Relaxed structures from a DFT study of SiH3SiHSiH3 adsorbed on Si-terminated CoSi2(111) precovered with 6.3 CH2CHCH2 per nm²

They can include metastable forms and reference structures, such as a clean host or a free molecule. Learned potentials proposed many of the starting structures, and made any amorphous part.

A slab (C21Co36H42Si75, net moment 1 μB), relaxed in rev-vdW-DF2 with the first 54 atoms held:
174
Lattice="11.3475 0 0 -5.6737 9.8272 0 0 0 32.5" pbc="T T F"
Si 0 2.184 6
Si 3.783 2.184 6
Si 7.565 2.184 6
Si -1.891 5.46 6
Si 1.891 5.46 6
Si 5.674 5.46 6
Si -3.782 8.735 6
Si 0 8.735 6
Si 3.783 8.735 6
Co 1.891 1.092 6.772
Co 5.674 1.092 6.772
Co 9.456 1.092 6.772
Co 0 4.368 6.772
Co 3.783 4.368 6.772
Co 7.565 4.368 6.772
Co -1.891 7.643 6.772
Co 1.891 7.643 6.772
Co 5.674 7.643 6.772
Si 0 0 7.544
Si 3.783 0 7.544
Si 7.565 0 7.544
Si -1.891 3.276 7.544
Si 1.891 3.276 7.544
Si 5.674 3.276 7.544
Si -3.783 6.552 7.544
Si 0 6.552 7.544
Si 3.783 6.552 7.544
Si 1.891 1.092 9.088
Si 5.674 1.092 9.088
Si 9.456 1.092 9.088
Si 0 4.368 9.088
Si 3.783 4.368 9.088
Si 7.565 4.368 9.088
Si -1.891 7.643 9.088
Si 1.891 7.643 9.088
Si 5.674 7.643 9.088
Co 0 0 9.861
Co 3.783 0 9.861
Co 7.565 0 9.861
Co -1.891 3.276 9.861
Co 1.891 3.276 9.861
Co 5.674 3.276 9.861
Co -3.783 6.552 9.861
Co 0 6.552 9.861
Co 3.783 6.552 9.861
Si 0 2.184 10.633
Si 3.783 2.184 10.633
Si 7.565 2.184 10.633
Si -1.891 5.46 10.633
Si 1.891 5.46 10.633
Si 5.674 5.46 10.633
Si -3.782 8.735 10.633
Si 0 8.735 10.633
Si 3.783 8.735 10.633
Si 1.866 3.248 12.145
Si 5.66 3.256 12.133
Si 3.788 6.529 12.133
Si -5.657 9.81 12.149
Si -1.928 9.788 12.149
Si 1.898 9.814 12.119
Si -1.885 3.284 12.151
Si -3.755 6.533 12.159
Si -0.041 6.506 12.161
Co -0.033 8.703 12.901
Co 3.739 2.147 13.003
Co 7.534 2.154 12.996
Co 1.86 5.425 12.98
Co 5.657 5.426 13.02
Co 3.762 8.707 12.995
Co -0.02 2.184 13.059
Co -1.899 5.447 13.136
Co -3.782 8.691 13.087
Si 5.652 1.053 13.484
Si 9.442 1.068 13.504
Si 3.764 4.35 13.527
Si 1.863 7.627 13.468
Si 5.657 7.621 13.536
Si 1.87 1.065 13.582
Si 7.554 4.339 13.55
Si 0.015 4.38 13.661
Si -1.842 7.658 13.704
Si 4.502 2.567 15.216
Si 0.544 9.04 15.195
Si 8.235 2.498 15.26
Si 0.714 2.587 15.318
Si 2.563 5.833 15.256
Si 6.353 5.812 15.302
Si 4.462 9.11 15.296
Si -1.241 5.833 15.439
Si -3.119 9.097 15.399
Co 2.55 8.07 15.522
Co 6.366 1.413 15.568
Co 10.186 1.47 15.555
Co 4.469 4.754 15.625
Co 6.339 8.004 15.62
Co 2.624 1.486 15.652
Co 8.24 4.68 15.66
Co 0.698 4.779 15.937
Co -1.268 7.998 16.047
Si 0.686 0.408 16.648
Si 8.231 0.375 16.613
Si 4.511 0.47 16.616
Si -1.283 3.564 16.596
Si 2.675 3.629 16.611
Si 6.331 3.613 16.617
Si 4.427 6.935 16.609
Si 0.79 6.999 16.593
Si -3.214 6.846 16.699
C 0.653 4.384 18.052
C -0.886 8.245 18.122
C -0.501 3.441 18.323
C 0.505 7.68 18.336
H 9.75 0.237 18.438
H -0.151 2.408 18.409
C 2.043 3.874 18.389
H 6.682 6.135 18.433
H 2.9 6.575 18.408
C -1.042 9.725 18.425
C 8.751 0.7 18.479
H 8.94 1.786 18.475
C 6.331 3.291 18.508
H 0.44 5.351 18.506
C -3.67 6.603 18.549
C 3.886 7.075 18.467
H 1.24 8.484 18.459
C -4.829 9.78 18.548
H 4.29 2.421 18.578
H 7.005 2.422 18.574
H -1.628 7.632 18.633
H 3.669 8.138 18.627
H 5.893 8.87 18.59
H -3.787 9.427 18.558
H 2.655 4.623 18.915
H 3.707 0.127 18.971
H 5.477 0.329 18.981
H 2.032 2.953 18.989
H -2.552 4.773 18.977
H -3.856 7.562 19.047
H 6.827 4.102 19.059
C 5.048 2.932 19.181
H -1.057 3.687 19.239
H 0.581 7.021 19.218
C -2.82 5.74 19.406
H 4.852 5.45 19.593
C 4.63 6.52 19.627
C 8.107 0.329 19.774
C 0.596 0.75 19.783
H -0.438 1.04 19.994
H 2.272 9.092 19.975
C 4.787 3.152 20.473
H 2.571 0.769 20.592
H 7.971 2.271 20.64
C -2.395 6.05 20.637
C 1.521 1.053 20.704
C 4.981 7.216 20.717
C 7.81 1.195 20.752
H 4.765 8.284 20.82
H 3.843 2.84 20.922
H 5.507 3.651 21.129
H -2.645 7.008 21.103
H -1.786 5.357 21.221
H 0.508 4.527 21.307
H -0.015 8.286 21.299
H 5.508 6.739 21.546
H 1.254 1.594 21.614
H 7.392 0.855 21.7
Si 1.571 5.503 21.731
Si 0.649 7.544 22.413
H 1.757 8.393 22.952
H 2.993 3.09 23.264
Si 2.894 4.572 23.425
H 4.27 5.15 23.397
H -0.36 7.347 23.503
H 2.307 4.855 24.773

A slab (C21Co36H35Si72), relaxed in rev-vdW-DF2 with the first 54 atoms held:
164
Lattice="11.3475 0 0 -5.6737 9.8272 0 0 0 32.5" pbc="T T F"
Si 0 2.184 6
Si 3.783 2.184 6
Si 7.565 2.184 6
Si -1.891 5.46 6
Si 1.891 5.46 6
Si 5.674 5.46 6
Si -3.782 8.735 6
Si 0 8.735 6
Si 3.783 8.735 6
Co 1.891 1.092 6.772
Co 5.674 1.092 6.772
Co 9.456 1.092 6.772
Co 0 4.368 6.772
Co 3.783 4.368 6.772
Co 7.565 4.368 6.772
Co -1.891 7.643 6.772
Co 1.891 7.643 6.772
Co 5.674 7.643 6.772
Si 0 0 7.544
Si 3.783 0 7.544
Si 7.565 0 7.544
Si -1.891 3.276 7.544
Si 1.891 3.276 7.544
Si 5.674 3.276 7.544
Si -3.783 6.552 7.544
Si 0 6.552 7.544
Si 3.783 6.552 7.544
Si 1.891 1.092 9.088
Si 5.674 1.092 9.088
Si 9.456 1.092 9.088
Si 0 4.368 9.088
Si 3.783 4.368 9.088
Si 7.565 4.368 9.088
Si -1.891 7.643 9.088
Si 1.891 7.643 9.088
Si 5.674 7.643 9.088
Co 0 0 9.861
Co 3.783 0 9.861
Co 7.565 0 9.861
Co -1.891 3.276 9.861
Co 1.891 3.276 9.861
Co 5.674 3.276 9.861
Co -3.783 6.552 9.861
Co 0 6.552 9.861
Co 3.783 6.552 9.861
Si 0 2.184 10.633
Si 3.783 2.184 10.633
Si 7.565 2.184 10.633
Si -1.891 5.46 10.633
Si 1.891 5.46 10.633
Si 5.674 5.46 10.633
Si -3.782 8.735 10.633
Si 0 8.735 10.633
Si 3.783 8.735 10.633
Si 1.867 3.25 12.144
Si -1.885 3.284 12.149
Si 5.662 3.257 12.132
Si 3.788 6.529 12.132
Si -5.657 9.811 12.148
Si -1.927 9.789 12.149
Si 1.897 9.814 12.119
Si -3.756 6.532 12.158
Si -0.04 6.508 12.16
Co -0.033 8.703 12.909
Co 3.741 2.149 13.003
Co 7.535 2.155 12.996
Co 1.86 5.426 12.983
Co 5.658 5.426 13.021
Co 3.763 8.707 12.993
Co -0.019 2.185 13.057
Co -1.899 5.446 13.133
Co -3.782 8.693 13.082
Si 5.653 1.056 13.484
Si 9.443 1.069 13.503
Si 3.764 4.353 13.527
Si 1.866 7.628 13.47
Si 5.659 7.621 13.534
Si 1.872 1.067 13.58
Si 7.555 4.339 13.552
Si 0.015 4.381 13.659
Si -1.848 7.655 13.695
Si 4.506 2.574 15.214
Si 0.566 9.053 15.196
Si 8.243 2.501 15.26
Si 0.718 2.592 15.316
Si 2.567 5.836 15.258
Si 6.36 5.812 15.303
Si 4.473 9.111 15.292
Si -1.237 5.839 15.436
Si -3.111 9.106 15.39
Co 2.561 8.072 15.522
Co 6.372 1.423 15.565
Co 2.628 1.494 15.649
Co 10.193 1.47 15.551
Co 4.474 4.758 15.625
Co 6.353 8.005 15.614
Co 8.246 4.682 15.662
Co 0.699 4.785 15.933
Co -1.252 8.011 16.023
Si 0.696 0.409 16.642
Si 8.242 0.379 16.609
Si 4.516 0.48 16.606
Si -1.275 3.563 16.592
Si 2.678 3.636 16.615
Si 6.332 3.617 16.625
Si 4.441 6.939 16.602
Si 0.795 7.005 16.596
Si -3.204 6.854 16.692
C 0.647 4.395 18.049
C -0.868 8.271 18.099
C -0.486 3.427 18.314
C 0.515 7.693 18.339
H 9.769 0.29 18.428
H -0.116 2.399 18.379
C 2.046 3.912 18.39
H 2.916 6.661 18.414
C -1.025 9.748 18.414
C 8.752 0.71 18.478
H 8.897 1.803 18.488
C 6.327 3.294 18.519
H 0.409 5.358 18.499
H 6.737 6.161 18.487
C 3.927 7.108 18.461
H 1.256 8.491 18.457
H -3.76 9.44 18.545
C -4.807 9.777 18.541
H 4.282 2.436 18.614
H 6.991 2.417 18.582
C -3.602 6.606 18.561
H -1.619 7.66 18.591
H 3.769 8.181 18.62
H 5.93 8.859 18.586
H -2.567 4.721 18.912
H 2.651 4.683 18.889
H 3.729 0.144 18.97
H 5.5 0.352 18.961
H 2.049 3.008 19.015
H 6.834 4.102 19.065
H -3.74 7.565 19.076
C 5.044 2.953 19.205
H -1.041 3.645 19.237
H 0.567 7.047 19.232
C -2.721 5.71 19.346
H 4.842 5.439 19.559
C 4.659 6.514 19.61
C 8.128 0.289 19.768
C 0.613 0.748 19.774
H -0.426 1.017 19.992
H 2.358 9.043 19.955
C 4.79 3.206 20.493
C -2.117 6.013 20.503
H 2.594 0.82 20.562
C 1.54 1.078 20.684
H 7.865 2.206 20.665
C 5.042 7.181 20.705
C 7.772 1.121 20.756
H 4.867 8.254 20.826
H 3.842 2.926 20.955
H -1.479 5.291 21.018
H -2.238 6.992 20.975
H 5.519 3.717 21.129
H 5.557 6.674 21.523
H 1.268 1.618 21.593
H 7.371 0.739 21.696
